Relaxed structures: Im-3m K(100) on R-3m KYS2(10-14)

5 cells of K(100) on 4 of KYS2(10-14), with [012] along [4-40-1]; the film is strained by +2.9% and −4.0% in the plane and +1.3% along its normal. The learned potential PET-MAD placed the film on the substrate, for up to three pairs of terminations. DFT then relaxed up to 6 Å on each side of the interface, with the rest of the substrate held and the rest of the film rigid, and the same atoms of each slab alone.

The interface (K53S56Y28), relaxed in r2SCAN+rVV10:
137
Lattice="8.0531 8.6315 0 -8.0531 8.6315 0 0 0 44.8" pbc="T T F"
K -4.021 5.948 6.588
K 0.005 5.948 6.588
K 4.032 5.948 6.588
S -6.037 8.435 6.582
S -2.011 8.435 6.582
S 2.016 8.435 6.582
S 6.042 8.435 6.582
K 0.005 14.58 6.588
S -2.012 3.459 6.934
S 2.015 3.459 6.934
S -2.012 12.09 6.934
S 2.015 12.09 6.934
Y 0 1.541 6.965
Y -4.027 10.172 6.965
Y 0 10.172 6.965
Y 4.026 10.172 6.965
S 0.001 1.663 9.61
S -4.026 10.295 9.61
S 0.001 10.295 9.61
S 4.027 10.295 9.61
Y -2.014 3.578 9.682
Y 2.013 3.578 9.682
K -6.038 7.832 9.682
K -2.011 7.832 9.682
K 2.015 7.832 9.682
K 6.042 7.832 9.682
Y -2.014 12.21 9.682
Y 2.013 12.21 9.682
S -4.027 5.428 9.861
S 0 5.428 9.861
S 4.026 5.428 9.861
S 0 14.059 9.861
S -2.013 3.556 12.458
S 2.013 3.556 12.458
S -2.013 12.188 12.458
S 2.013 12.188 12.458
K 0 1.118 12.637
Y -4.027 5.434 12.637
Y 0 5.434 12.637
Y 4.027 5.434 12.637
K -4.027 9.75 12.637
K 0 9.75 12.637
K 4.027 9.75 12.637
Y 0 14.065 12.637
S -6.04 7.311 12.817
S -2.013 7.311 12.817
S 2.013 7.311 12.817
S 6.04 7.311 12.817
S -4.027 5.435 15.396
S 0 5.435 15.396
S 4.026 5.435 15.396
S 0 14.066 15.396
K -2.013 2.996 15.575
K 2.013 2.996 15.575
Y -6.04 7.312 15.575
Y -2.013 7.312 15.575
Y 2.013 7.312 15.575
Y 6.04 7.312 15.575
K -2.013 11.628 15.575
K 2.013 11.628 15.575
S 0 0.558 15.755
S -4.027 9.19 15.755
S 0 9.19 15.755
S 4.027 9.19 15.755
S -6.04 7.313 18.334
S -2.013 7.313 18.334
S 2.013 7.313 18.334
S 6.04 7.313 18.334
Y 0 0.559 18.513
K -4.027 4.875 18.513
K 0 4.875 18.513
K 4.027 4.875 18.513
Y -4.027 9.191 18.513
Y 0 9.191 18.513
Y 4.027 9.191 18.513
K 0 13.506 18.513
S -2.013 2.437 18.693
S 2.013 2.437 18.693
S -2.013 11.068 18.693
S 2.013 11.068 18.693
S 0.006 0.542 21.3
S -4.02 9.201 21.289
S -0.006 9.2 21.305
S 4.016 9.181 21.31
Y -2.017 2.392 21.446
Y 1.999 2.414 21.428
Y -2.006 11.069 21.433
S 4.011 4.344 21.537
K -6.015 6.779 21.466
K -2.015 6.784 21.476
K 1.993 6.792 21.46
K 6.032 6.79 21.459
Y 2.018 11.049 21.452
S -4.012 4.312 21.587
S -0.021 4.324 21.559
S 0.015 12.98 21.566
S -1.986 2.459 24.24
S 2.008 2.509 24.18
Y -3.999 4.368 24.236
Y -0.003 4.381 24.192
Y 3.991 4.397 24.159
S -2.025 11.188 24.188
Y -0.002 13.064 24.204
S 1.991 11.148 24.25
K -4.008 8.775 24.398
K -7.994 8.625 24.513
K -0.049 8.733 24.491
S 1.975 6.164 24.639
K 3.984 8.655 24.554
S -2.04 14.798 24.631
S -2.01 6.159 24.733
S 2.074 14.787 24.689
K -4.051 6.76 27.34
K -1.66 2.084 27.507
K 0.683 6.375 27.595
K 1.894 11.48 27.593
K -2.395 14.075 27.712
K 2.252 2.751 29.864
K -1.304 9.892 30.129
K 3.687 8.33 30.444
K 0.628 15.311 30.364
K -2.652 4.72 30.687
K -1.084 1.312 32.908
K 0.527 6.491 32.908
K -4.305 8.218 32.908
K 2.137 11.67 32.908
K -2.695 13.397 32.908
K 2.138 3.034 35.59
K -2.693 4.76 35.59
K 3.749 8.212 35.59
K -1.083 9.939 35.59
K 0.528 15.118 35.59
K -1.083 1.311 38.272
K 0.528 6.49 38.272
K -4.304 8.216 38.272
K 2.139 11.669 38.272
K -2.693 13.395 38.272

The strained slab of Im-3m K(100) alone (K25), relaxed in r2SCAN+rVV10:
25
Lattice="8.0531 8.6315 0 -8.0531 8.6315 0 0 0 24" pbc="T T F"
K -1.075 1.331 6.612
K 0.535 6.482 6.622
K -4.302 8.23 6.614
K 2.146 11.658 6.616
K -2.7 13.377 6.619
K 2.124 3.04 9.375
K -2.712 4.772 9.369
K 3.744 8.208 9.366
K -1.095 9.941 9.367
K 0.512 15.12 9.36
K -1.101 1.311 12.023
K 0.51 6.49 12.023
K -4.322 8.216 12.023
K 2.12 11.669 12.023
K -2.711 13.395 12.023
K 2.121 3.032 14.705
K -2.71 4.758 14.705
K 3.732 8.211 14.705
K -1.1 9.937 14.705
K 0.511 15.116 14.705
K -1.1 1.31 17.388
K 0.511 6.489 17.388
K -4.321 8.215 17.388
K 2.122 11.668 17.388
K -2.71 13.394 17.388
